Relaxed structures: Fm-3m Al(111) on Pnma SrV2O6(001)

16 cells of Al(111) on 3 of SrV2O6(001), with [1-21] along [100]; the film is strained by −0.8% and −2.8% in the plane and +1.6% along its normal. The learned potential PET-MAD placed the film on the substrate, for up to three pairs of terminations. DFT then relaxed up to 6 Å on each side of the interface, with the rest of the substrate held and the rest of the film rigid, and the same atoms of each slab alone.

The interface (Al96O108Sr18V36), relaxed in r2SCAN+rVV10:
258
Lattice="0 9.6631 0 -10.9373 0 0 0 0 46.08" pbc="T T F"
O -10.023 5.756 7.127
O -6.378 5.756 7.127
O -2.732 5.756 7.127
O -8.203 7.846 7.526
O -4.557 7.846 7.526
O -0.911 7.846 7.526
V -10.024 7.253 7.836
V -6.378 7.253 7.836
V -2.732 7.253 7.836
O -8.2 1.723 7.893
O -4.554 1.723 7.893
O -0.908 1.723 7.893
O -10.026 9.375 7.858
O -6.38 9.375 7.858
O -2.734 9.375 7.858
V -8.197 0.059 8.276
V -4.552 0.059 8.276
V -0.906 0.059 8.276
Sr -10.026 3.503 8.317
Sr -6.381 3.503 8.317
Sr -2.735 3.503 8.317
O -10.023 6.96 9.425
O -6.378 6.96 9.425
O -2.732 6.96 9.425
O -8.201 4.526 9.781
O -4.555 4.526 9.781
O -0.909 4.526 9.781
O -8.198 9.489 9.91
O -4.553 9.489 9.91
O -0.907 9.489 9.91
O -10.023 2.119 10.328
O -6.377 2.119 10.328
O -2.732 2.119 10.328
V -8.204 4.864 11.399
V -4.558 4.864 11.399
V -0.912 4.864 11.399
Sr -10.025 8.419 11.433
Sr -6.379 8.419 11.433
Sr -2.733 8.419 11.433
O -8.201 6.506 11.634
O -4.555 6.506 11.634
O -0.909 6.506 11.634
V -10.027 2.475 11.897
V -6.381 2.475 11.897
V -2.736 2.475 11.897
O -10.025 4.525 11.864
O -6.379 4.525 11.864
O -2.734 4.525 11.864
O -8.202 2.96 12.183
O -4.557 2.96 12.183
O -0.911 2.96 12.183
O -10.026 0.998 12.705
O -6.38 0.998 12.705
O -2.734 0.998 12.705
O -8.203 8.665 13.263
O -4.557 8.665 13.263
O -0.911 8.665 13.263
O -10.026 6.711 13.809
O -6.38 6.711 13.809
O -2.734 6.711 13.809
O -8.203 5.145 14.1
O -4.557 5.145 14.1
O -0.911 5.145 14.1
V -8.203 7.193 14.098
V -4.557 7.193 14.098
V -0.911 7.193 14.098
O -10.026 3.147 14.311
O -6.38 3.147 14.311
O -2.734 3.147 14.311
Sr -8.203 1.269 14.502
Sr -4.557 1.269 14.502
Sr -0.911 1.269 14.502
V -10.026 4.801 14.565
V -6.38 4.801 14.565
V -2.734 4.801 14.565
O -8.203 7.565 15.674
O -4.557 7.565 15.674
O -0.911 7.565 15.674
O -10.026 0.264 16.045
O -6.38 0.264 16.045
O -2.734 0.264 16.045
O -10.026 5.096 16.19
O -6.38 5.096 16.19
O -2.734 5.096 16.19
O -8.203 2.733 16.562
O -4.557 2.733 16.562
O -0.911 2.733 16.562
Sr -8.203 6.101 17.733
Sr -4.557 6.101 17.733
Sr -0.911 6.101 17.733
V -10.026 9.632 17.67
V -6.38 9.632 17.67
V -2.734 9.632 17.67
O -10.026 7.979 17.924
O -6.38 7.979 17.924
O -2.734 7.979 17.924
O -8.203 0.314 18.136
O -4.557 0.314 18.136
O -0.911 0.314 18.136
V -8.203 2.361 18.137
V -4.557 2.361 18.137
V -0.911 2.361 18.137
O -10.026 1.88 18.427
O -6.38 1.88 18.427
O -2.734 1.88 18.427
O -8.203 3.834 18.973
O -4.557 3.834 18.973
O -0.911 3.834 18.973
O -10.026 5.83 19.531
O -6.38 5.83 19.531
O -2.734 5.83 19.531
O -8.215 7.788 20.066
O -4.559 7.762 20.139
O -0.896 7.78 20.076
V -10.025 7.29 20.349
V -6.397 7.292 20.386
V -2.72 7.294 20.376
O -6.388 9.331 20.446
O -2.719 9.342 20.376
O -10.028 9.355 20.377
O -8.174 1.682 20.647
O -4.592 1.68 20.559
O -0.93 1.677 20.631
Sr -10.023 3.542 20.746
Sr -6.346 3.544 20.732
Sr -2.763 3.546 20.712
V -4.538 0.031 20.835
V -8.22 0.032 20.868
V -0.899 0.031 20.866
O -10.009 6.856 21.918
O -4.555 4.9 21.956
O -6.509 6.963 21.968
O -2.627 6.968 21.96
O -0.982 4.569 22.161
O -8.115 4.387 22.281
O -8.286 9.363 22.513
O -4.476 9.437 22.467
O -0.865 9.361 22.51
O -10.136 2.095 22.883
O -3.221 2.296 22.899
V -4.505 5.363 23.554
O -6.194 1.722 23.672
V -0.929 4.743 23.784
Sr -6.362 8.674 23.835
V -8.066 4.679 23.893
Sr -10.004 8.179 23.87
O -4.566 6.99 23.998
Sr -2.674 8.526 23.955
O -6.118 4.715 24.137
O -10.019 4.63 24.163
O -2.953 4.732 24.164
V -10.316 2.807 24.303
V -3.03 2.704 24.435
O -8.166 6.46 24.619
O -0.867 6.507 24.61
V -6.39 2.942 24.721
O -1.202 3.079 24.674
O -8.327 2.98 24.921
O -2.927 1.117 25.298
O -4.575 3.153 25.427
O -10.205 1.42 25.756
O -7.393 0.559 26.4
Al -8.609 1.932 26.446
Al -0.636 6.34 26.371
Al -8.367 6.373 26.391
Al -3.047 1.237 27.094
Al -4.455 3.776 27.149
Al -0.293 1.242 27.256
Al -5.969 1.396 27.322
Al -5.837 6.237 27.415
Al -3.147 6.169 27.43
Al -7.356 8.656 27.416
Al -1.658 3.816 27.477
Al -9.923 4.383 27.541
Al -10.01 8.26 27.532
Al -4.539 8.624 27.469
Al -1.75 8.552 27.515
Al -7.255 3.949 27.569
Al -9.909 2.147 29.468
Al -4.461 2.181 29.545
Al -7.221 2.138 29.733
Al -1.735 2.121 29.704
Al -5.823 4.574 29.75
Al -3.125 4.552 29.729
Al -7.26 6.973 29.725
Al -8.618 9.388 29.732
Al -5.894 9.417 29.726
Al -3.143 9.438 29.748
Al -0.381 9.402 29.745
Al -0.404 4.542 29.814
Al -9.978 6.906 29.781
Al -4.507 6.998 29.765
Al -1.762 6.971 29.752
Al -8.587 4.569 29.851
Al -9.967 0.551 32.086
Al -7.232 0.551 32.086
Al -4.498 0.551 32.086
Al -1.764 0.551 32.086
Al -8.6 2.967 32.086
Al -5.865 2.967 32.086
Al -3.131 2.967 32.086
Al -0.397 2.967 32.086
Al -9.967 5.383 32.086
Al -7.232 5.383 32.086
Al -4.498 5.383 32.086
Al -1.764 5.383 32.086
Al -8.6 7.799 32.086
Al -5.865 7.799 32.086
Al -3.131 7.799 32.086
Al -0.397 7.799 32.086
Al -8.6 1.357 34.42
Al -5.865 1.357 34.42
Al -3.131 1.357 34.42
Al -0.397 1.357 34.42
Al -9.967 3.773 34.42
Al -7.232 3.773 34.42
Al -4.498 3.773 34.42
Al -1.764 3.773 34.42
Al -8.6 6.188 34.42
Al -5.865 6.188 34.42
Al -3.131 6.188 34.42
Al -0.397 6.188 34.42
Al -9.967 8.604 34.42
Al -7.232 8.604 34.42
Al -4.498 8.604 34.42
Al -1.764 8.604 34.42
Al -9.965 2.181 36.749
Al -7.23 2.181 36.749
Al -4.496 2.181 36.749
Al -1.762 2.181 36.749
Al -8.597 4.597 36.749
Al -5.863 4.597 36.749
Al -3.129 4.597 36.749
Al -0.394 4.597 36.749
Al -9.965 7.013 36.749
Al -7.23 7.013 36.749
Al -4.496 7.013 36.749
Al -1.762 7.013 36.749
Al -8.597 9.428 36.749
Al -5.863 9.428 36.749
Al -3.129 9.428 36.749
Al -0.394 9.428 36.749
Al -9.969 0.588 39.094
Al -7.234 0.588 39.094
Al -4.5 0.588 39.094
Al -1.766 0.588 39.094
Al -8.601 3.004 39.094
Al -5.867 3.004 39.094
Al -3.133 3.004 39.094
Al -0.398 3.004 39.094
Al -9.969 5.419 39.094
Al -7.234 5.419 39.094
Al -4.5 5.419 39.094
Al -1.766 5.419 39.094
Al -8.601 7.835 39.094
Al -5.867 7.835 39.094
Al -3.133 7.835 39.094
Al -0.398 7.835 39.094

The strained slab of Fm-3m Al(111) alone (Al96), relaxed in r2SCAN+rVV10:
96
Lattice="0 9.6631 0 -10.9373 0 0 0 0 25.6" pbc="T T F"
Al -8.569 1.342 6.959
Al -5.834 1.342 6.959
Al -3.1 1.342 6.959
Al -0.366 1.342 6.959
Al -9.936 3.757 6.959
Al -7.202 3.757 6.959
Al -4.467 3.757 6.959
Al -1.733 3.757 6.959
Al -8.569 6.173 6.959
Al -5.834 6.173 6.959
Al -3.1 6.173 6.959
Al -0.366 6.173 6.959
Al -9.936 8.589 6.959
Al -7.202 8.589 6.959
Al -4.467 8.589 6.959
Al -1.733 8.589 6.959
Al -9.932 2.165 9.304
Al -7.198 2.165 9.304
Al -4.463 2.165 9.304
Al -1.729 2.165 9.304
Al -8.565 4.581 9.304
Al -5.83 4.581 9.304
Al -3.096 4.581 9.304
Al -0.362 4.581 9.304
Al -9.932 6.996 9.304
Al -7.198 6.996 9.304
Al -4.463 6.996 9.304
Al -1.729 6.996 9.304
Al -8.565 9.412 9.304
Al -5.83 9.412 9.304
Al -3.096 9.412 9.304
Al -0.362 9.412 9.304
Al -9.934 0.574 11.633
Al -7.2 0.574 11.633
Al -4.465 0.574 11.633
Al -1.731 0.574 11.633
Al -8.567 2.99 11.633
Al -5.833 2.99 11.633
Al -3.098 2.99 11.633
Al -0.364 2.99 11.633
Al -9.934 5.406 11.633
Al -7.2 5.406 11.633
Al -4.465 5.406 11.633
Al -1.731 5.406 11.633
Al -8.567 7.821 11.633
Al -5.833 7.821 11.633
Al -3.098 7.821 11.633
Al -0.364 7.821 11.633
Al -8.567 1.379 13.966
Al -5.833 1.379 13.966
Al -3.098 1.379 13.966
Al -0.364 1.379 13.966
Al -9.934 3.795 13.966
Al -7.2 3.795 13.966
Al -4.465 3.795 13.966
Al -1.731 3.795 13.966
Al -8.567 6.211 13.966
Al -5.833 6.211 13.966
Al -3.098 6.211 13.966
Al -0.364 6.211 13.966
Al -9.934 8.627 13.966
Al -7.2 8.627 13.966
Al -4.465 8.627 13.966
Al -1.731 8.627 13.966
Al -9.932 2.204 16.295
Al -7.198 2.204 16.295
Al -4.463 2.204 16.295
Al -1.729 2.204 16.295
Al -8.565 4.619 16.295
Al -5.83 4.619 16.295
Al -3.096 4.619 16.295
Al -0.362 4.619 16.295
Al -9.932 7.035 16.295
Al -7.198 7.035 16.295
Al -4.463 7.035 16.295
Al -1.729 7.035 16.295
Al -8.565 9.451 16.295
Al -5.83 9.451 16.295
Al -3.096 9.451 16.295
Al -0.362 9.451 16.295
Al -9.936 0.61 18.641
Al -7.201 0.61 18.641
Al -4.467 0.61 18.641
Al -1.733 0.61 18.641
Al -8.569 3.026 18.641
Al -5.834 3.026 18.641
Al -3.1 3.026 18.641
Al -0.366 3.026 18.641
Al -9.936 5.442 18.641
Al -7.201 5.442 18.641
Al -4.467 5.442 18.641
Al -1.733 5.442 18.641
Al -8.569 7.858 18.641
Al -5.834 7.858 18.641
Al -3.1 7.858 18.641
Al -0.366 7.858 18.641
